Relaxed surfaces of RbCs3N24Hf8Sc12 (P-3m1)

Miller indices refer to the conventional cell with roughly a = 6.5 Å, c = 17.4 Å. A slab's termination, or an adsorbate's site, needn't be the most stable one. Unless it was free, the lattice is the bulk crystal's, which may come from another functional.

A (01-12) slab (9 Cs, 24 Hf, 72 N, 3 Rb and 36 Sc atoms), relaxed in r2SCAN with the first 68 atoms held:
144
Lattice="6.4859 0 0 0 20.6856 0 0 0 30.5293" pbc="T T F"
Hf 1.62 8.45 12.632
Hf 4.866 8.45 12.632
N 0 10.158 12.641
N 3.243 10.159 12.643
Sc 1.621 11.737 12.734
Sc 4.864 11.737 12.734
N 0 13.328 12.82
N 3.243 13.329 12.819
Cs 1.621 4.576 12.906
Cs 4.864 4.576 12.906
Sc 1.621 14.918 12.906
Sc 4.864 14.918 12.906
N 0 16.508 12.994
N 3.243 16.508 12.993
Sc 1.622 18.1 13.079
Sc 4.864 18.1 13.079
Hf 1.623 0.701 13.181
Hf 4.862 0.701 13.181
N 0 19.678 13.17
N 3.243 19.679 13.172
N 3.243 2.021 13.441
N 0 2.011 13.451
N 1.62 8.654 14.727
N 4.866 8.654 14.727
Hf 0 9.974 14.987
Hf 3.243 9.979 14.986
N 1.624 11.682 14.998
N 4.862 11.682 14.998
Sc 0 13.262 15.093
Sc 3.243 13.262 15.093
N 1.621 14.853 15.178
N 4.865 14.853 15.178
Rb 0 6.101 15.265
Cs 3.243 6.101 15.265
Sc 0 16.444 15.265
Sc 3.243 16.444 15.265
N 1.621 18.034 15.351
N 4.865 18.034 15.351
Sc 0 19.626 15.436
Sc 3.243 19.625 15.437
N 1.624 0.52 15.531
N 4.862 0.52 15.531
Hf 0 2.228 15.542
Hf 3.243 2.223 15.543
N 1.62 3.548 15.802
N 4.866 3.548 15.802
N 0 10.191 17.079
N 3.243 10.181 17.088
Hf 1.623 11.501 17.348
Hf 4.862 11.501 17.348
N 0 13.209 17.36
N 3.243 13.208 17.357
Sc 1.622 14.787 17.451
Sc 4.864 14.787 17.451
N 0 16.38 17.536
N 3.243 16.379 17.537
Cs 1.621 7.626 17.623
Cs 4.864 7.626 17.623
Sc 1.621 17.969 17.623
Sc 4.864 17.969 17.623
N 0 19.559 17.709
N 3.243 19.558 17.71
Sc 1.621 0.465 17.795
Sc 4.864 0.465 17.795
N 0 2.044 17.889
N 3.243 2.043 17.886
Hf 1.62 3.752 17.898
Hf 4.866 3.752 17.898
Cs 1.559 1.009 7.721
Cs 6.403 4.551 7.89
Sc 4.864 12.358 8.273
N 3.383 13.671 8.4
N 6.345 13.672 8.4
Sc 1.621 14.972 8.473
Sc 4.864 15.222 8.539
N 0.008 16.69 8.567
N 3.23 16.689 8.567
Hf 1.62 18.189 8.73
Hf 4.862 18.315 8.701
N 0.024 19.585 8.719
N 3.211 19.586 8.717
N 1.591 5.843 9.79
N 4.881 5.822 9.836
Hf 3.239 6.972 10.245
Rb 3.411 2.933 10.264
Hf 6.479 7.017 10.317
N 4.863 11.851 10.335
N 1.616 8.778 10.373
N 4.869 8.781 10.36
Sc 0.038 10.206 10.51
Sc 3.205 10.194 10.51
N 1.622 11.824 10.622
Sc 3.19 13.349 10.554
Sc 0.052 13.353 10.553
N 1.621 14.985 10.639
N 4.865 15.078 10.714
Sc 3.249 16.537 10.797
Sc 6.478 16.543 10.797
N 1.622 18.154 10.806
N 4.864 18.192 10.781
Hf 3.243 19.941 10.814
Hf 6.481 19.986 10.803
N 1.637 0.522 11.062
N 4.848 0.508 11.097
N 3.24 7.136 12.323
N 0.001 7.128 12.376
N 0.001 5.073 18.153
N 3.24 5.065 18.206
N 4.848 11.694 19.432
N 1.637 11.68 19.468
Hf 3.243 12.946 19.716
Hf 6.481 12.902 19.726
N 1.622 14.734 19.724
N 4.864 14.696 19.748
Sc 6.478 16.344 19.732
Sc 3.249 16.35 19.733
N 4.865 17.81 19.815
N 1.622 0.378 19.908
N 1.621 17.903 19.891
Sc 0.038 1.996 20.02
Sc 3.205 2.008 20.02
Sc 0.052 19.534 19.976
Sc 3.19 19.538 19.976
N 4.863 0.351 20.194
N 1.616 3.424 20.156
N 4.869 3.42 20.169
Hf 6.479 5.185 20.212
Hf 3.239 5.23 20.284
Rb 3.411 9.269 20.265
N 1.591 6.358 20.739
N 4.881 6.38 20.693
N 0.024 13.302 21.81
N 3.211 13.301 21.812
Hf 4.862 14.572 21.829
Hf 1.62 14.698 21.8
N 0.008 16.197 21.962
N 3.23 16.199 21.963
Sc 4.864 17.665 21.99
Sc 1.621 17.915 22.057
N 3.383 19.216 22.13
N 6.345 19.216 22.129
Sc 4.864 20.529 22.257
Cs 6.403 7.65 22.639
Cs 1.559 11.193 22.809

A (01-13) slab (9 Cs, 24 Hf, 72 N, 3 Rb and 36 Sc atoms), relaxed in r2SCAN with the first 52 atoms held:
144
Lattice="6.4859 0 0 -3.2429 24.2001 0 0 0 28.4745" pbc="T T F"
Cs 1.621 5.867 12.221
Cs 4.864 5.867 12.221
Sc 0 17.967 12.221
Sc 3.243 17.967 12.221
N -1.621 16.39 12.446
N 1.621 16.39 12.446
Sc 0 14.812 12.673
Sc 3.243 14.813 12.673
N -1.624 13.244 12.888
N 1.624 13.244 12.888
Hf 1.623 2.12 13.246
Hf 4.862 2.12 13.246
N 3.243 3.465 13.244
N 1.62 10.221 13.213
N 4.866 10.221 13.213
Hf 0 11.567 13.21
Hf 3.243 11.572 13.208
N 0 3.457 13.255
N 0 0.442 13.568
N 3.243 0.443 13.57
Sc -1.621 23.076 13.786
Sc 1.621 23.076 13.786
N 0 21.499 14.012
N 3.243 21.498 14.013
Rb 0 7.822 14.237
Cs 3.243 7.822 14.237
Sc -1.621 19.922 14.237
Sc 1.621 19.922 14.237
N 0 18.347 14.461
N 3.243 18.346 14.463
Sc -1.622 16.768 14.688
Sc 1.622 16.768 14.688
N 0 15.202 14.907
N 3.243 15.201 14.904
N 0 12.188 15.219
N 3.243 12.179 15.231
Hf -1.623 13.525 15.228
Hf 1.623 13.525 15.228
Hf 0 4.078 15.264
Hf 3.243 4.073 15.266
N 1.62 5.423 15.262
N 4.866 5.423 15.262
N 1.624 2.4 15.586
N 4.862 2.4 15.586
Sc 0 0.832 15.801
Sc 3.243 0.832 15.802
N -1.622 23.454 16.028
N 1.622 23.454 16.028
Cs 1.621 9.778 16.253
Cs 4.864 9.778 16.253
Sc 0 21.878 16.253
Sc 3.243 21.878 16.253
Cs -0.046 5.027 7.172
Cs 1.506 1.433 7.915
Sc 3.243 13.743 8.26
N 1.768 12.482 8.542
N 4.718 12.482 8.542
Sc 0 11.049 8.728
Sc 3.243 10.882 8.804
N 1.599 6.501 8.93
N 4.885 6.495 8.96
N 1.584 9.494 8.954
N 4.901 9.49 8.951
Hf 3.242 7.7 9.146
Hf 0.001 7.797 9.221
N -0.031 23.628 9.218
N 3.259 23.626 9.226
Hf -1.625 22.311 9.493
Hf 1.615 22.368 9.454
N 0.002 20.74 9.642
N 3.235 20.74 9.637
Rb 3.468 3.861 9.857
Sc -1.629 19.184 9.881
Sc 1.626 19.201 9.877
N -0.002 17.68 10.079
N 3.243 17.696 10.086
N 3.242 14.576 10.287
Sc -1.578 16.081 10.322
Sc 1.579 16.085 10.322
Sc -1.582 12.9 10.622
Sc 1.581 12.902 10.621
N 0 14.641 10.562
N 3.243 11.323 10.939
N 0 11.395 10.87
Hf 3.244 0.233 11.206
Hf -0.01 0.26 11.195
N 1.63 1.493 11.19
N 4.85 1.491 11.226
N 0 8.282 11.224
N 3.242 8.267 11.164
Hf 1.633 9.615 11.194
Hf 4.852 9.614 11.195
N -1.624 22.646 11.541
N 1.62 22.663 11.52
Sc 0.003 21.1 11.844
Sc 3.237 21.106 11.847
N -1.621 19.553 12.025
N 1.619 19.557 12.026
N -1.62 20.287 16.449
N 1.618 20.292 16.449
Sc -0.006 18.742 16.631
Sc 3.245 18.741 16.627
N 1.621 17.199 16.933
N -1.627 17.182 16.954
N -1.635 14.153 17.248
Hf 1.626 6.03 17.28
Hf 4.861 6.031 17.28
N 0.001 7.37 17.256
N 3.243 7.373 17.305
N 1.629 14.152 17.284
Hf -0.01 15.386 17.272
Hf 3.244 15.409 17.275
N -0.001 4.312 17.538
N 3.243 4.261 17.602
N 3.242 1.003 17.914
Sc 1.66 2.743 17.854
Sc 4.827 2.745 17.853
N 0 1.07 18.185
Sc -1.578 23.759 18.153
Sc 1.577 23.763 18.152
N 3.241 22.149 18.389
N 0 22.164 18.395
Rb 3.463 11.753 18.637
Sc -1.628 20.643 18.597
Sc 1.626 20.66 18.593
N -0.009 19.104 18.833
N 3.245 19.104 18.837
Hf -1.628 17.476 19.02
Hf 1.617 17.532 18.982
N 0.016 16.22 19.247
Hf 0.002 7.891 19.253
Hf 3.244 7.898 19.328
N 3.211 16.214 19.257
N 1.649 6.152 19.52
N 4.839 6.156 19.524
N 4.883 9.148 19.523
N 1.604 9.142 19.552
Sc 3.243 4.604 19.749
Sc 0 4.754 19.667
N 1.478 3.158 19.934
N 5.008 3.159 19.934
Sc 0 1.899 20.215
Cs 1.492 14.2 20.544
Cs -0.046 10.605 21.34

A (01-13) slab (9 Cs, 24 Hf, 72 N, 3 Rb and 36 Sc atoms), relaxed in r2SCAN with the first 58 atoms held:
144
Lattice="6.4859 0 0 -3.2429 24.2001 0 0 0 28.1546" pbc="T T F"
N 0 0.446 11.866
N 3.243 0.454 11.855
Hf 1.62 1.791 11.864
Hf 4.866 1.791 11.864
Hf 0 16.545 11.9
Hf 3.243 16.539 11.902
N -1.62 17.89 11.897
N 1.62 17.89 11.897
N -1.624 14.867 12.221
N 1.624 14.867 12.221
Sc 0 13.299 12.437
Sc 3.243 13.298 12.437
N 1.621 11.721 12.663
N 4.865 11.721 12.663
Sc 0 10.144 12.888
Sc 3.243 10.144 12.888
Cs -1.621 22.244 12.888
Cs 1.621 22.244 12.888
N 1.621 8.568 13.113
N 4.865 8.568 13.113
Sc 0 6.99 13.34
Sc 3.243 6.99 13.34
N 1.624 5.422 13.555
N 4.862 5.422 13.555
N 1.62 2.399 13.879
N 4.866 2.399 13.879
Hf 0 3.744 13.877
Hf 3.243 3.75 13.875
Hf -1.62 18.498 13.913
Hf 1.62 18.498 13.913
N 0 19.843 13.911
N 3.243 19.835 13.922
N 0 16.821 14.237
N 3.243 16.82 14.235
Sc -1.621 15.254 14.453
Sc 1.621 15.254 14.453
N 0 13.676 14.679
N 3.243 13.676 14.68
Rb 0 0 14.904
Cs 3.243 0 14.904
Sc -1.621 12.1 14.904
Sc 1.621 12.1 14.904
N 0 10.524 15.128
N 3.243 10.524 15.129
Sc 1.622 8.946 15.355
Sc 4.864 8.946 15.355
N 0 7.38 15.574
N 3.243 7.379 15.571
N 0 4.365 15.886
N 3.243 4.357 15.897
Hf 1.623 5.702 15.895
Hf 4.862 5.702 15.895
Hf 0 20.45 15.933
Hf 3.243 20.456 15.931
N -1.623 21.801 15.929
N 1.623 21.801 15.929
N -1.619 18.778 16.253
N 1.619 18.778 16.253
Cs 3.243 21.793 7.444
N 1.622 10.675 8.393
N 4.864 10.675 8.393
Sc 0 9.433 8.465
Sc 3.243 9.433 8.465
N 1.621 7.755 8.766
N 4.865 7.755 8.766
Cs -1.631 17.957 8.826
Cs 1.631 17.957 8.826
Sc 0 6.325 8.996
Sc 3.243 6.326 8.996
N 1.622 4.741 9.221
N 4.863 4.741 9.221
Sc 0 3.221 9.449
Sc 3.243 3.226 9.451
N -1.624 22.936 9.52
N 1.624 22.936 9.52
N 1.619 1.692 9.616
N 4.867 1.692 9.616
Hf 3.243 0.009 9.787
Hf 0 0 9.86
N 0 15.914 9.87
N 3.243 15.913 9.871
Hf -1.621 14.494 10.107
Hf 1.621 14.494 10.107
Sc 1.622 11.339 10.285
Sc 4.864 11.339 10.285
N 0 13.083 10.298
N 3.243 13.083 10.297
Rb 0 20.731 10.279
N 0 9.793 10.714
N 3.243 9.792 10.715
Sc 1.622 8.254 10.887
Sc 4.864 8.254 10.887
N 0 6.641 11.161
N 3.243 6.642 11.159
Sc 1.621 5.088 11.367
Sc 4.865 5.088 11.367
N 0 3.492 11.587
N 3.243 3.492 11.591
Sc 0 17.182 16.422
Sc 3.243 17.183 16.421
N -1.622 15.613 16.658
N 1.622 15.613 16.658
Sc 0 14.035 16.864
Sc 3.243 14.034 16.865
Cs 1.608 2.261 17.112
Cs 4.878 2.261 17.112
N -1.621 12.469 17.121
N 1.621 12.469 17.121
Sc 0 10.908 17.285
Sc 3.243 10.904 17.284
N 1.623 9.357 17.619
N 4.863 9.357 17.619
N 1.617 6.314 17.939
N 4.869 6.314 17.939
Hf 0 7.595 17.897
Hf 3.243 7.584 17.953
Hf -1.625 22.185 17.985
Hf 1.625 22.185 17.985
N 0 20.617 18.186
N 3.243 20.625 18.195
Sc -1.62 18.999 18.371
Sc 1.62 18.999 18.371
N 0 23.509 18.418
N 3.243 23.537 18.391
N 0 17.501 18.593
N 3.243 17.501 18.591
Sc -1.622 15.904 18.8
Sc 1.622 15.904 18.8
N 0 14.392 19.031
N 3.243 14.392 19.031
Sc -1.621 12.814 19.247
Sc 1.621 12.814 19.247
N 0 11.306 19.503
N 3.243 11.303 19.502
Rb 3.243 4.309 19.557
Hf 1.625 9.664 19.683
Hf 4.86 9.664 19.683
N 0 8.401 19.89
N 3.243 8.391 19.911
Hf 0 0.507 20.047
N 1.648 1.615 20
N 4.838 1.615 20
Hf 3.243 0.451 20.088
Cs 0 5.78 20.925

A (0001) slab (3 Cs, 8 Hf, 24 N, 1 Rb and 12 Sc atoms), relaxed in r2SCAN with the first 20 atoms held:
48
Lattice="6.4859 0 0 -3.2429 5.6169 0 0 0 31.314" pbc="T T F"
N 1.622 0.936 13.151
N 4.864 0.936 13.151
N 0 3.745 13.152
N 3.243 3.744 13.151
Sc 0 0 14.439
Sc 3.243 0 14.439
Sc -1.621 2.808 14.439
Sc 1.621 2.808 14.439
N 0 1.873 15.728
N 3.243 1.872 15.726
N -1.621 4.681 15.728
N 1.621 4.681 15.728
Sc 1.621 0.936 17.017
Sc 4.864 0.936 17.017
Sc 0 3.745 17.018
Sc 3.243 3.745 17.017
N 0 0 18.292
N 3.243 0.003 18.293
N 1.624 2.807 18.293
N 4.862 2.807 18.293
N 0 1.872 8.307
N 3.243 1.872 8.307
N -1.622 4.681 8.307
N 1.622 4.681 8.307
Hf 1.622 0.936 9.095
Hf 4.864 0.936 9.095
Hf 0 3.745 9.095
Hf 3.243 3.745 9.095
N 0 0 10.64
N 3.243 0 10.639
N -1.621 2.809 10.639
N 1.621 2.809 10.639
Sc 0 1.872 11.809
Sc 3.243 1.872 11.809
Sc -1.622 4.681 11.809
Sc 1.622 4.681 11.809
Hf 0 1.874 19.668
Hf 3.243 1.872 19.68
Hf -1.62 4.68 19.668
Hf 1.62 4.68 19.668
N 1.62 0.936 20.705
N 4.865 0.936 20.705
N 0 3.745 20.718
N 3.243 3.746 20.705
Rb 0 0 22.712
Cs -1.619 2.81 22.965
Cs 1.619 2.81 22.965
Cs 0 5.614 22.965
